Relaxed surfaces of RbBaVSe4 (Pnma)

Miller indices refer to the conventional cell with roughly a = 9.5 Å, b = 7.0 Å, c = 12.7 Å. A slab's termination, or an adsorbate's site, needn't be the most stable one. Unless it was free, the lattice is the bulk crystal's, which may come from another functional.

A (001) slab (4 Ba, 4 Rb, 16 Se and 4 V atoms), relaxed in r2SCAN with the first 14 atoms held:
28
Lattice="7.0967 0 0 0 9.7161 0 0 0 26.5096" pbc="T T F"
Se 3.583 3.105 6.785
Se 7.062 3.105 6.785
Ba 5.322 0.398 6.984
Se 5.322 6.962 7.612
Se 1.774 9.641 7.613
V 1.774 2.225 7.788
Rb 1.774 6.057 7.775
V 5.322 7.468 9.829
Se 1.774 2.878 9.989
Rb 5.322 3.548 10.037
Se 5.322 0.021 10.175
Se 0.038 6.571 10.819
Se 3.51 6.571 10.819
Ba 1.774 9.463 10.975
Ba 1.777 4.605 13.036
Se 0.039 1.714 13.191
Se 3.511 1.711 13.191
Se 5.321 4.877 13.837
Se 1.782 7.735 14.022
Rb 5.327 8.401 13.974
V 5.322 2.609 14.182
Rb 1.776 1.199 16.234
V 1.772 7.083 16.223
Se 5.322 2.104 16.399
Se 1.773 4.784 16.398
Ba 5.316 5.257 17.026
Se 3.576 7.963 17.235
Se 7.055 7.963 17.217
